Relaxed point defects in SrLa2Ta2N6 (I4/mmm)

Each is one defect in a periodic cell, named by the atoms that it adds and removes. Nearby atoms may have rearranged, and its site needn't be the most stable one. Unless it was free, the lattice is the bulk crystal's, which may come from another functional.

N in place of one Sr atom (La18N55Sr8Ta18, charge -2, atomic moments summing to 0.7 μB), loosely relaxed in r2SCAN:
99
Lattice="12.2364 0 0 0 12.2364 0 6.1182 6.1182 10.1844" pbc="T T T"
Sr 4.066 8.145 0.002
N 1.01 1.842 0.305
N 12.152 1.839 1.035
N 10.268 4.059 1.75
N 12.234 6.149 1.746
N 6.119 4.041 1.806
N 8.174 6.055 1.827
N 2.073 8.134 1.754
N 6.127 8.115 1.842
N 10.168 8.134 1.783
N 8.151 10.183 1.774
N 6.118 12.243 1.834
N 8.238 2.028 1.875
N 1.982 4.067 1.872
N 4.073 6.061 1.903
N 4.099 10.176 1.872
Ta 10.259 2.001 1.963
N 12.235 10.121 1.977
N 10.171 12.191 1.953
Ta 2.121 2.015 2.066
N 4.076 2.042 2.098
Ta 2.009 6.121 2.126
Ta 10.214 6.112 2.104
Ta 6.144 10.152 2.128
Ta 10.211 10.169 2.145
N 2.11 12.193 2.098
Ta 6.187 2.029 2.165
Ta 6.143 6.1 2.163
Ta 2.002 10.168 2.17
La 8.241 4.042 3.642
La 4.117 12.172 3.636
La 8.198 12.207 3.635
La 12.254 12.273 3.644
La 12.251 4.046 3.716
La 4.08 4.096 3.653
La 4.024 8.147 3.664
La 8.194 8.148 3.733
La 12.229 8.131 3.702
N 10.501 14.311 3.901
N 10.212 6.127 4.025
N 14.186 6.177 4.042
N 6.181 10.179 4.043
N 13.849 14.315 3.997
N 6.161 6.038 4.072
N 14.298 9.998 4.073
N 10.075 10.061 4.056
N 6.285 14.293 4.054
N 3.845 3.864 6.084
N 8.41 3.905 6.105
N 3.738 8.21 6.099
N 12.191 12.163 6.142
N 3.973 12.337 6.106
N 8.276 12.291 6.132
N 12.194 4.127 6.18
N 12.143 8.13 6.234
N 8.346 8.207 6.239
La 14.213 14.267 6.441
La 10.157 6.146 6.547
La 14.208 6.128 6.53
La 10.129 10.112 6.544
La 14.223 10.145 6.521
La 6.112 14.23 6.518
La 10.233 14.271 6.454
La 6.131 6.113 6.637
La 6.148 10.196 6.552
N 6.037 8.193 7.92
Ta 16.254 8.138 7.988
Ta 8.186 12.257 8.049
Ta 16.264 12.253 8.019
N 6.103 16.257 8.023
Ta 8.179 16.266 8.006
Ta 16.268 16.273 7.983
N 16.255 6.087 8.11
Ta 12.213 12.207 8.056
Ta 12.215 16.305 8.095
N 8.159 6.068 8.185
Ta 8.085 8.119 8.209
Ta 12.188 8.141 8.164
N 6.1 12.231 8.243
N 16.282 10.206 8.288
N 12.206 14.256 8.327
N 8.12 10.215 8.364
N 12.202 10.186 8.428
N 10.186 12.225 8.438
N 14.241 12.228 8.376
N 8.127 14.26 8.435
N 16.309 14.262 8.432
N 14.243 16.297 8.413
N 12.201 6.098 8.45
N 14.222 8.143 8.483
N 10.187 16.291 8.466
N 10.162 8.139 8.588
Sr 6.098 10.295 10.113
Sr 10.174 10.22 10.18
Sr 14.283 10.199 10.162
Sr 14.279 14.26 10.174
Sr 18.342 14.313 10.182
Sr 10.136 18.287 10.182
Sr 14.311 18.307 10.161

N in place of one La atom (La17N55Sr9Ta18, charge -2), loosely relaxed in r2SCAN:
99
Lattice="12.2364 0 0 0 12.2364 0 6.1182 6.1182 10.1844" pbc="T T T"
Sr 4.066 4.062 0.007
Sr 8.17 4.062 0.005
Sr 12.237 8.146 0.023
Sr 4.06 8.156 0
Sr 4.083 12.208 0.008
Sr 8.159 12.206 0.009
Sr 12.237 12.156 0.003
N 12.233 1.961 1.602
N 4.109 2.06 1.717
N 8.136 2.059 1.706
N 4.06 6.051 1.832
N 8.186 6.054 1.844
N 12.24 6.105 1.771
N 2.061 8.139 1.802
N 6.123 8.121 1.793
N 10.186 8.14 1.802
N 12.241 10.1 1.809
N 4.091 10.159 1.781
N 8.153 10.154 1.789
N 2.129 12.229 1.775
N 6.127 12.221 1.753
N 10.123 12.226 1.763
N 1.949 4.006 1.911
N 10.3 4.008 1.939
N 6.129 4.059 1.857
Ta 6.116 2.009 2.097
Ta 2.029 6.131 2.128
Ta 6.118 6.11 2.136
Ta 10.208 6.134 2.135
Ta 6.114 10.17 2.087
Ta 2.186 1.964 2.221
Ta 10.043 1.958 2.224
Ta 1.992 10.248 2.174
Ta 10.245 10.249 2.172
N 12.24 1.853 2.845
La 8.128 4.049 3.688
La 4.109 4.05 3.686
La 12.237 4.194 3.69
La 4.049 8.185 3.651
La 8.184 8.184 3.651
La 12.233 8.187 3.678
La 4.121 12.185 3.719
La 8.104 12.179 3.723
N 6.115 6.147 4.038
N 10.018 10.031 4.05
N 14.461 10.027 4.05
N 6.112 10.172 4.014
N 6.123 14.195 4.013
N 10.309 6.17 4.055
N 14.177 6.154 4.05
N 2.634 14.276 4.119
N 9.583 14.255 4.118
N 12.217 3.875 6.106
N 12.239 8.319 6.144
N 4.188 4.178 6.151
N 8.065 4.192 6.154
N 4.132 8.153 6.174
N 8.103 8.156 6.177
N 4.087 12.095 6.173
N 8.128 12.075 6.17
N 12.251 12.234 6.294
La 10.219 14.186 6.447
La 6.119 6.119 6.515
La 6.115 10.163 6.508
La 10.24 10.218 6.482
La 14.234 10.221 6.483
La 14.259 14.184 6.454
La 10.169 6.13 6.564
La 14.301 6.133 6.568
La 6.113 14.253 6.553
Ta 12.232 16.247 8.019
Ta 16.324 16.31 8.047
Ta 8.151 8.149 8.09
Ta 16.324 8.15 8.087
Ta 12.238 8.181 8.052
Ta 8.157 12.19 8.078
Ta 16.311 12.194 8.082
Ta 8.155 16.311 8.05
N 12.233 6.099 8.207
Ta 12.24 12.232 8.16
N 10.2 8.139 8.342
N 14.274 8.136 8.344
N 8.142 14.257 8.257
N 16.326 14.26 8.274
N 10.189 16.311 8.32
N 14.279 16.313 8.288
N 8.157 6.114 8.399
N 16.312 6.111 8.392
N 6.118 8.141 8.423
N 8.152 10.174 8.449
N 16.317 10.173 8.443
N 6.115 12.223 8.4
N 10.171 12.23 8.396
N 14.301 12.228 8.422
N 6.119 16.303 8.429
N 12.234 10.181 8.473
N 12.237 14.278 8.483
Sr 6.119 10.212 10.142
Sr 14.297 14.276 10.183

N in place of one La atom (La17N55Sr9Ta18, charge -4), loosely relaxed in r2SCAN:
99
Lattice="12.2364 0 0 0 12.2364 0 6.1182 6.1182 10.1844" pbc="T T T"
Sr 12.237 8.166 0.009
Sr 12.238 12.223 0.135
N 4.097 2.045 1.734
N 8.145 2.048 1.734
N 2.063 4.081 1.725
N 10.18 4.083 1.73
N 12.238 6.112 1.731
N 6.121 12.226 1.738
N 12.238 2.128 1.778
N 6.121 4.079 1.791
N 4.074 6.122 1.826
N 8.165 6.122 1.823
N 2.055 8.153 1.838
N 6.122 8.165 1.828
N 10.187 8.154 1.84
N 12.238 10.11 1.802
N 4.081 10.175 1.814
N 8.164 10.172 1.804
N 2.13 12.234 1.782
N 10.112 12.237 1.778
Ta 2.007 2.002 2.114
Ta 6.122 2.03 2.059
Ta 10.233 2.004 2.117
Ta 2.035 6.108 2.088
Ta 6.118 6.12 2.11
Ta 10.205 6.107 2.089
Ta 6.122 10.206 2.108
Ta 1.99 10.25 2.19
Ta 10.244 10.251 2.188
La 4.068 4.052 3.606
La 8.177 4.05 3.604
La 12.236 4.054 3.634
La 12.237 8.139 3.641
La 4.054 8.173 3.611
La 8.184 8.178 3.613
La 4.084 12.255 3.636
La 8.157 12.25 3.64
N 6.117 6.098 4.018
N 10.266 6.069 4.014
N 14.205 6.068 4.012
N 6.126 10.271 4.033
N 6.121 14.223 3.99
N 9.949 14.508 3.97
N 14.53 14.506 3.967
N 14.451 10.047 4.069
N 10.016 10.051 4.068
N 12.238 13.121 5.372
N 4.105 4.066 6.131
N 8.122 4.08 6.128
N 12.245 4.103 6.124
N 8.091 8.038 6.119
N 4.149 8.058 6.117
N 12.232 8.162 6.112
N 4.003 12.33 6.113
N 8.25 12.333 6.111
N 12.225 12.135 6.28
La 10.279 14.199 6.364
La 14.195 14.195 6.359
La 6.112 6.097 6.496
La 10.19 6.089 6.499
La 14.283 6.091 6.5
La 6.116 10.184 6.533
La 10.219 10.223 6.522
La 14.24 10.229 6.525
La 6.118 14.278 6.494
Ta 8.142 8.128 8.022
Ta 12.232 8.144 8.026
Ta 16.322 8.132 8.02
Ta 8.178 12.267 8.031
Ta 16.292 12.267 8.033
Ta 8.156 16.295 8.037
Ta 12.236 16.309 8.03
Ta 16.311 16.293 8.04
N 8.141 10.173 8.229
N 16.328 10.175 8.244
Ta 12.23 12.249 8.239
N 12.234 6.096 8.336
N 10.189 8.133 8.295
N 14.282 8.127 8.29
N 6.122 12.185 8.255
N 6.117 16.319 8.341
N 10.204 16.284 8.325
N 14.267 16.287 8.337
N 8.178 6.086 8.37
N 16.3 6.086 8.357
N 6.117 8.119 8.381
N 12.241 10.148 8.361
N 14.315 12.192 8.431
N 12.234 14.241 8.399
N 8.11 14.267 8.41
N 16.368 14.266 8.415
N 10.155 12.183 8.454
Sr 6.119 10.189 10.17
Sr 10.192 10.177 10.181
Sr 14.281 10.182 10.177
Sr 10.171 14.282 10.173
Sr 14.301 14.28 10.173
Sr 10.19 18.335 10.179
Sr 14.283 18.336 10.181

N in place of one La atom (La17N55Sr9Ta18, charge -3, atomic moments summing to 0.7 μB), loosely relaxed in r2SCAN:
99
Lattice="12.2364 0 0 0 12.2364 0 6.1182 6.1182 10.1844" pbc="T T T"
Sr 8.177 4.05 0.028
Sr 4.06 4.051 0.029
Sr 12.235 8.142 0.031
Sr 4.058 8.155 0.006
Sr 8.182 8.158 0.008
Sr 12.238 12.144 0.043
Sr 4.075 12.213 0.025
Sr 8.166 12.212 0.027
N 12.235 1.971 1.402
N 4.096 2.049 1.747
N 8.15 2.049 1.737
N 6.124 12.212 1.74
N 4.067 6.077 1.839
N 12.239 6.113 1.774
N 2.06 8.146 1.787
N 6.123 8.128 1.799
N 10.186 8.148 1.785
N 12.242 10.102 1.81
N 4.087 10.158 1.793
N 8.156 10.157 1.802
N 2.138 12.222 1.804
N 10.114 12.218 1.792
N 1.995 4.035 1.939
N 6.125 4.064 1.883
N 8.177 6.08 1.851
N 10.25 4.037 1.966
Ta 6.119 2.001 2.099
Ta 2.033 6.127 2.134
Ta 10.202 6.127 2.14
Ta 6.114 10.169 2.096
Ta 10.133 1.942 2.238
Ta 2.098 1.954 2.235
Ta 6.118 6.114 2.151
Ta 1.99 10.242 2.179
Ta 10.248 10.24 2.177
N 12.236 1.994 2.763
La 8.187 8.177 3.649
La 4.093 4.031 3.663
La 8.145 4.025 3.662
La 12.238 4.193 3.702
La 4.05 8.181 3.651
La 12.232 8.175 3.679
La 4.101 12.202 3.703
La 8.13 12.198 3.708
N 6.113 10.181 4.025
N 6.124 14.177 4.021
N 6.114 6.156 4.051
N 10.281 6.206 4.062
N 14.202 6.189 4.058
N 10.037 10.014 4.057
N 14.446 10.017 4.057
N 9.652 14.247 4.124
N 2.569 14.271 4.122
N 12.208 3.845 6.123
N 4.173 4.177 6.142
N 8.09 4.192 6.143
N 12.241 8.339 6.149
N 4.087 8.146 6.167
N 8.146 8.157 6.169
N 4.057 12.096 6.165
N 8.151 12.069 6.162
N 12.256 12.231 6.306
La 10.227 14.176 6.449
La 6.12 6.11 6.516
La 6.121 10.161 6.515
La 10.236 10.215 6.479
La 14.237 10.215 6.477
La 14.249 14.177 6.45
La 10.174 6.132 6.56
La 14.296 6.134 6.563
La 6.114 14.255 6.553
Ta 12.23 16.244 8.027
Ta 8.158 16.305 8.038
Ta 16.32 16.304 8.035
Ta 8.151 8.15 8.081
Ta 16.321 8.148 8.079
Ta 12.239 8.182 8.056
Ta 8.164 12.187 8.067
Ta 16.303 12.191 8.073
N 12.234 6.097 8.185
Ta 12.24 12.223 8.178
N 8.145 14.252 8.245
N 6.117 8.144 8.347
N 10.204 8.133 8.349
N 16.321 14.256 8.259
N 10.19 16.313 8.329
N 14.276 16.316 8.291
N 8.153 6.11 8.391
N 16.314 6.106 8.388
N 14.269 8.129 8.357
N 16.323 10.17 8.438
N 6.114 12.227 8.36
N 10.174 12.222 8.406
N 14.299 12.22 8.438
N 6.12 16.281 8.399
N 8.146 10.173 8.452
N 12.236 10.177 8.491
N 12.237 14.272 8.492
Sr 6.118 10.203 10.181

N in place of one Ta atom (La18N55Sr9Ta17, charge -2), loosely relaxed in r2SCAN:
99
Lattice="12.2364 0 0 0 12.2364 0 6.1182 6.1182 10.1844" pbc="T T T"
Sr 12.234 4.037 0.024
Sr 12.236 8.245 0.003
N 6.122 4.083 1.68
N 4.088 6.121 1.746
N 8.151 6.124 1.734
N 6.121 8.147 1.714
N 4.092 10.208 1.734
N 8.148 10.208 1.734
N 2.036 8.165 1.785
N 10.207 8.158 1.786
N 4.07 2.036 1.885
N 8.175 2.036 1.853
N 12.237 2.023 1.861
N 2.036 4.076 1.915
N 10.207 4.077 1.887
N 2.029 12.231 1.855
N 10.215 12.227 1.876
N 6.121 12.251 1.933
N 12.238 6.123 2.048
N 12.237 10.21 1.97
Ta 6.125 2.076 2.118
Ta 2.061 6.127 2.138
Ta 6.118 6.118 2.05
Ta 10.175 6.12 2.131
Ta 2.076 10.199 2.141
Ta 6.119 10.177 2.073
Ta 10.16 10.188 2.138
Ta 2.031 2.016 2.214
Ta 10.205 2.02 2.206
La 4.102 4.113 3.677
La 8.139 4.107 3.68
La 12.231 4.08 3.694
La 4.103 8.146 3.67
La 8.135 8.146 3.662
La 12.238 8.144 3.666
La 4.113 12.223 3.686
La 8.131 12.227 3.68
La 12.242 12.188 3.696
N 6.123 6.121 3.963
N 9.999 6.166 4.026
N 14.474 6.184 4.031
N 6.117 10.066 3.977
N 10.046 10.155 4.042
N 14.43 10.181 4.045
N 6.142 14.425 4.023
N 10.246 14.206 4.118
N 14.216 14.18 4.125
N 4.221 4.241 6.123
N 7.995 4.265 6.12
N 12.252 4.44 6.102
N 12.218 7.831 6.099
N 8.121 8.148 6.147
N 4.123 8.15 6.146
N 4.374 12.142 6.14
N 7.925 12.101 6.136
N 12.207 11.808 6.232
La 6.115 6.12 6.49
La 10.176 6.138 6.464
La 14.293 6.143 6.467
La 6.119 10.137 6.454
La 10.062 10.23 6.535
La 6.123 14.354 6.478
La 14.389 10.262 6.56
La 10.337 14.06 6.805
La 14.147 14.086 6.785
N 12.212 11.582 7.573
N 12.217 10.307 7.934
Ta 12.231 8.11 7.997
Ta 8.157 16.337 8.02
Ta 16.32 16.345 8.029
Ta 12.241 16.422 8.002
Ta 8.131 8.146 8.071
Ta 16.337 8.158 8.066
Ta 8.017 12.206 8.084
Ta 16.459 12.231 8.081
N 8.08 14.329 8.208
N 16.368 14.326 8.243
N 12.241 14.481 8.204
N 10.228 8.308 8.348
N 14.233 8.317 8.333
N 14.543 12.205 8.337
N 10.179 16.375 8.256
N 14.295 16.38 8.278
N 8.213 6.157 8.448
N 16.252 6.163 8.441
N 6.117 8.084 8.365
N 8.042 10.152 8.386
N 16.434 10.16 8.373
N 9.909 12.249 8.424
N 6.113 16.418 8.44
N 12.232 6.222 8.553
N 6.119 12.283 8.802
Sr 14.241 14.231 10.142
Sr 6.12 6.124 10.179
Sr 10.188 6.156 10.182
Sr 14.281 6.154 10.179
Sr 10.157 10.282 10.156
Sr 14.317 10.278 10.158
Sr 10.233 14.236 10.158

N in place of one Ta atom (La18N55Sr9Ta17, charge -4), loosely relaxed in r2SCAN:
99
Lattice="12.2364 0 0 0 12.2364 0 6.1182 6.1182 10.1844" pbc="T T T"
Sr 0.015 4.069 0.001
Sr 3.95 3.955 0.117
N 10.176 8.138 1.649
N 8.138 10.187 1.629
N 8.142 6.11 1.728
N 6.108 8.146 1.729
N 8.162 2.05 1.79
N 12.223 2.051 1.776
N 10.179 4.093 1.831
N 2.046 8.165 1.767
N 4.094 10.186 1.841
N 12.217 10.164 1.846
N 2.046 12.223 1.793
N 10.161 12.222 1.84
N 6.097 4.067 1.872
N 4.063 6.105 1.873
N 12.226 6.12 1.868
N 6.115 12.232 1.851
N 4.064 2.029 1.994
N 2.026 4.071 2
Ta 10.154 10.15 2.036
Ta 6.151 2.034 2.146
Ta 10.202 2.044 2.116
Ta 2.04 6.148 2.148
Ta 6.112 6.108 2.081
Ta 10.177 6.135 2.072
Ta 2.049 10.191 2.118
Ta 6.145 10.171 2.068
Ta 2.002 1.998 2.212
La 12.199 12.195 3.611
La 4.109 4.088 3.667
La 8.168 4.08 3.669
La 12.198 4.089 3.66
La 8.142 8.146 3.671
La 4.072 8.16 3.673
La 12.23 8.176 3.669
La 4.113 12.2 3.658
La 8.177 12.194 3.667
N 10.011 10.043 3.935
N 6.169 6.155 3.993
N 10.103 6.217 3.988
N 6.246 10.142 3.983
N 14.297 10.18 4.028
N 10.238 14.309 4.028
N 14.287 6.302 4.06
N 14.133 14.158 4.117
N 6.239 14.285 4.06
N 11.965 11.953 5.87
N 4.212 4.2 6.101
N 8.095 4.194 6.12
N 12.196 4.419 6.075
N 4.216 8.114 6.116
N 8.146 8.125 6.143
N 4.407 12.179 6.076
N 12.107 8.255 6.176
N 8.257 12.125 6.174
La 10.247 10.248 6.447
La 6.131 6.133 6.52
La 10.173 6.182 6.502
La 14.263 6.208 6.54
La 6.174 10.175 6.502
La 6.2 14.271 6.53
La 13.898 10.534 6.594
La 10.514 13.917 6.594
La 14.149 14.143 6.714
Ta 16.318 8.222 8.021
Ta 16.417 12.213 7.982
Ta 8.219 16.313 8.024
Ta 16.333 16.332 8.005
Ta 12.219 16.421 7.98
Ta 8.147 8.145 8.076
Ta 12.18 8.219 8.128
Ta 8.216 12.19 8.126
N 14.474 12.225 8.173
N 16.366 14.29 8.228
N 12.222 14.474 8.155
N 14.292 16.367 8.232
N 14.245 8.316 8.318
N 8.318 14.245 8.327
N 8.113 6.096 8.389
N 12.28 6.248 8.435
N 16.286 6.152 8.382
N 6.106 8.114 8.381
N 10.145 8.096 8.438
N 8.097 10.143 8.412
N 16.464 10.206 8.397
N 6.247 12.277 8.437
N 6.15 16.28 8.392
N 10.211 16.462 8.379
N 11.958 10.285 8.493
N 10.286 11.962 8.493
N 11.544 11.544 8.909
Sr 6.118 6.117 10.148
Sr 14.214 10.299 10.112
Sr 10.299 14.205 10.113
Sr 14.192 14.188 10.086
Sr 10.183 6.131 10.181
Sr 14.28 6.161 10.154
Sr 6.16 14.275 10.156

N in place of one Ta atom (La18N55Sr9Ta17, charge -3, atomic moments summing to 0.6 μB), loosely relaxed in r2SCAN:
99
Lattice="12.2364 0 0 0 12.2364 0 6.1182 6.1182 10.1844" pbc="T T T"
Sr 0.006 4.07 -0.001
Sr 3.943 3.943 0.165
N 8.136 10.18 1.638
N 8.141 6.105 1.735
N 6.11 8.14 1.739
N 10.179 8.135 1.651
N 8.16 2.046 1.778
N 12.225 2.048 1.781
N 10.183 4.091 1.832
N 2.049 8.158 1.756
N 4.095 10.181 1.832
N 12.218 10.162 1.838
N 2.048 12.22 1.793
N 10.167 12.219 1.825
N 6.098 4.056 1.853
N 4.057 6.098 1.857
N 12.229 6.117 1.858
N 6.119 12.23 1.853
N 4.067 2.02 1.995
N 2.024 4.069 2.003
Ta 10.154 10.153 2.033
Ta 10.195 2.041 2.111
Ta 6.107 6.105 2.085
Ta 10.174 6.136 2.076
Ta 2.044 10.188 2.111
Ta 6.14 10.172 2.074
Ta 1.999 1.996 2.214
Ta 6.151 2.031 2.154
Ta 2.033 6.15 2.155
La 12.187 12.191 3.624
La 4.104 4.092 3.678
La 8.166 4.083 3.666
La 12.192 4.091 3.658
La 8.149 8.145 3.662
La 4.075 8.169 3.671
La 12.212 8.17 3.668
La 4.098 12.191 3.659
La 8.179 12.195 3.666
N 10.027 10.052 3.933
N 6.155 6.145 3.994
N 10.12 6.217 3.989
N 6.236 10.133 3.986
N 14.296 10.174 4.018
N 10.211 14.295 4.019
N 14.282 6.294 4.06
N 14.147 14.147 4.113
N 6.26 14.285 4.062
N 11.993 11.979 5.886
N 4.211 4.219 6.104
N 8.116 4.216 6.121
N 12.185 4.376 6.082
N 4.22 8.121 6.121
N 4.387 12.178 6.082
N 8.166 8.153 6.155
N 12.083 8.21 6.173
N 8.198 12.103 6.17
La 10.239 10.25 6.438
La 6.133 6.131 6.525
La 10.177 6.169 6.484
La 14.266 6.202 6.53
La 6.17 10.176 6.488
La 6.195 14.275 6.527
La 13.921 10.525 6.587
La 10.514 13.925 6.588
La 14.142 14.138 6.705
Ta 16.313 8.226 8.02
Ta 16.409 12.217 7.986
Ta 8.223 16.313 8.02
Ta 16.33 16.332 8.004
Ta 12.218 16.41 7.987
Ta 8.15 8.15 8.083
Ta 12.178 8.188 8.113
Ta 8.187 12.184 8.11
N 14.473 12.229 8.194
N 16.374 14.301 8.223
N 12.225 14.473 8.188
N 14.299 16.378 8.225
N 14.232 8.332 8.296
N 8.329 14.236 8.297
N 8.137 6.122 8.378
N 12.282 6.241 8.442
N 16.293 6.168 8.389
N 6.122 8.139 8.369
N 16.461 10.209 8.391
N 11.986 10.317 8.439
N 10.315 11.992 8.441
N 6.24 12.285 8.45
N 6.164 16.297 8.395
N 10.207 16.46 8.379
N 10.166 8.139 8.483
N 8.138 10.167 8.47
N 11.489 11.492 8.936
Sr 14.219 10.3 10.116
Sr 10.3 14.217 10.12
Sr 14.195 14.197 10.096
Sr 6.118 6.117 10.153
Sr 10.185 6.123 10.183
Sr 14.287 6.15 10.164
Sr 6.149 14.288 10.165

Sr in place of one N atom (La18N53Sr10Ta18, charge +3), loosely relaxed in r2SCAN:
99
Lattice="12.2364 0 0 0 12.2364 0 6.1182 6.1182 10.1844" pbc="T T T"
Sr 4.081 4.084 0.034
Sr 8.21 4.08 0.038
Sr 12.229 4.12 0.009
Sr 12.226 8.116 0.008
Sr 4.078 8.151 0.032
Sr 8.21 8.157 0.039
Sr 4.074 12.235 0.027
Sr 8.2 12.237 0.016
Sr 12.237 12.237 0.007
N 4.084 2.076 1.719
N 6.141 4.099 1.698
N 4.085 6.115 1.722
N 6.144 8.133 1.694
N 4.083 10.153 1.714
N 2.026 4.099 1.774
N 10.219 4.079 1.811
N 8.173 6.112 1.797
N 2.026 8.135 1.769
N 10.218 8.152 1.815
N 8.174 2.011 1.874
N 12.246 1.988 1.914
N 12.249 6.117 1.943
N 8.169 10.222 1.868
N 12.241 10.242 1.929
N 2.083 12.234 1.872
N 6.057 12.233 1.887
Ta 6.126 6.119 2.043
Ta 2.096 2.12 2.098
Ta 6.088 2.131 2.06
Ta 2.065 6.118 2.121
Ta 10.199 6.117 2.149
Ta 2.095 10.113 2.099
Ta 6.082 10.103 2.06
Ta 10.209 2.075 2.28
Ta 10.203 10.159 2.283
N 10.204 12.233 2.39
La 12.574 12.236 3.438
La 7.795 12.235 3.467
La 4.099 12.235 3.627
La 4.105 4.117 3.711
La 8.149 4.125 3.709
La 12.248 4.115 3.709
La 4.102 8.119 3.715
La 8.151 8.111 3.711
La 12.249 8.119 3.708
N 6.098 6.117 3.977
N 14.401 6.12 4.035
N 6.034 10.044 3.971
N 14.392 10.14 4.016
N 14.384 14.326 4.017
N 6.042 14.423 3.97
N 10.135 6.111 4.065
N 10.208 9.88 4.181
N 10.228 14.588 4.179
Sr 10.155 12.238 5.093
N 7.808 12.228 6.025
N 4.378 12.249 6.085
N 4.122 4.176 6.204
N 8.082 4.222 6.24
N 12.307 4.293 6.242
N 12.298 7.947 6.245
N 8.088 8.022 6.241
N 4.122 8.053 6.203
La 6.123 6.12 6.487
La 14.333 6.118 6.5
La 6.117 10.183 6.467
La 6.117 14.293 6.467
La 10.188 6.115 6.563
La 14.331 10.11 6.569
La 14.339 14.365 6.564
La 10.202 9.835 6.729
La 10.203 14.642 6.732
N 10.233 12.24 7.664
Ta 8.139 12.235 7.917
N 14.258 12.245 7.906
Ta 12.241 12.237 8.043
Ta 16.39 12.239 7.969
Ta 12.313 8.068 8.148
Ta 16.351 8.14 8.12
Ta 16.352 16.331 8.122
Ta 12.318 16.404 8.145
Ta 8.092 8.111 8.159
N 12.227 10.211 8.215
N 12.221 14.27 8.215
Ta 8.092 16.365 8.156
N 8.223 10.211 8.333
N 16.292 10.216 8.297
N 8.221 14.262 8.315
N 16.297 14.266 8.319
N 10.207 8.104 8.391
N 14.311 8.17 8.441
N 6.146 12.238 8.423
N 14.312 16.309 8.443
N 10.205 16.377 8.386
N 8.114 6.122 8.533
N 16.337 6.119 8.512
N 6.109 8.198 8.498
N 6.113 16.283 8.501
N 12.285 6.12 8.613

Sr in place of one N atom (La18N53Sr10Ta18, charge +5), loosely relaxed in r2SCAN:
99
Lattice="12.2364 0 0 0 12.2364 0 6.1182 6.1182 10.1844" pbc="T T T"
Sr 12.068 2.044 0.719
N 4.182 2.036 1.657
N 1.675 3.828 1.659
N 10.357 3.805 1.743
N 12.224 6.169 1.74
N 12.224 10.141 1.737
N 1.661 12.501 1.673
N 10.356 12.495 1.746
N 4.031 5.992 1.754
N 8.178 6.088 1.801
N 6.071 8.159 1.758
N 8.181 10.219 1.808
N 4.027 10.326 1.752
N 6.201 4.038 1.939
N 2.077 8.155 1.926
N 10.186 8.156 1.931
N 6.207 12.274 1.925
Ta 2.027 6.121 2.073
Ta 6.07 6.104 2.067
Ta 10.194 6.147 2.093
Ta 2.026 10.177 2.077
Ta 6.066 10.211 2.067
Ta 10.196 10.183 2.096
Ta 2.377 2.044 2.174
Ta 6.098 2.034 2.356
Ta 9.905 2.035 2.505
N 8.079 2.041 2.947
La 8.102 8.153 3.632
La 4.081 8.154 3.686
La 12.238 8.16 3.651
La 4.086 4.127 3.812
La 12.265 4.159 3.762
La 8.075 4.361 3.782
La 8.069 11.962 3.788
La 4.082 12.18 3.812
La 12.271 12.151 3.76
N 10.22 6.049 3.984
N 14.258 6.034 3.96
N 6.083 6.181 3.985
N 6.083 10.14 3.985
N 10.218 10.269 3.987
N 14.257 10.268 3.963
N 10.961 14.271 4.098
N 14.509 14.282 4.08
N 5.537 14.262 4.159
N 8.254 3.992 6.11
N 3.951 4.277 6.14
N 8.042 8.156 6.12
N 3.918 12.035 6.14
N 8.291 12.334 6.11
N 12.32 4.207 6.185
N 12.316 8.15 6.159
N 4.088 8.158 6.184
N 12.322 12.118 6.189
La 10.231 6.123 6.542
La 14.26 6.129 6.501
La 6.088 6.161 6.53
La 6.085 10.15 6.533
La 10.233 10.194 6.545
La 14.256 10.183 6.501
La 6.126 14.281 6.525
La 10.296 14.276 6.466
La 14.25 14.275 6.505
Ta 8.154 8.158 8.03
Ta 16.262 12.228 8.02
Ta 8.226 12.28 8.005
Ta 8.221 16.277 8.007
Ta 16.267 16.322 8.022
Ta 12.254 8.157 8.081
Ta 16.284 8.156 8.108
Ta 12.261 12.216 8.092
Ta 12.259 16.339 8.087
N 6.116 12.328 8.175
N 16.272 14.275 8.212
N 6.115 16.222 8.203
N 8.145 6.089 8.291
N 10.179 8.159 8.26
N 8.143 10.229 8.279
N 10.225 12.22 8.343
N 12.239 14.278 8.296
N 10.222 16.333 8.329
N 12.236 6.142 8.431
N 16.355 6.112 8.421
N 12.239 10.173 8.426
N 16.354 10.202 8.425
N 14.278 12.216 8.448
N 8.193 14.277 8.42
N 14.279 16.338 8.437
N 6.123 8.159 8.482
N 14.298 8.157 8.467
Sr 6.157 10.695 9.924
Sr 6.155 17.865 9.931
Sr 10.203 6.145 10.125
Sr 10.204 10.172 10.127
Sr 14.297 10.235 10.135
Sr 6.114 14.277 10.105
Sr 10.205 14.276 10.119
Sr 14.255 14.276 10.149
Sr 14.294 18.316 10.134
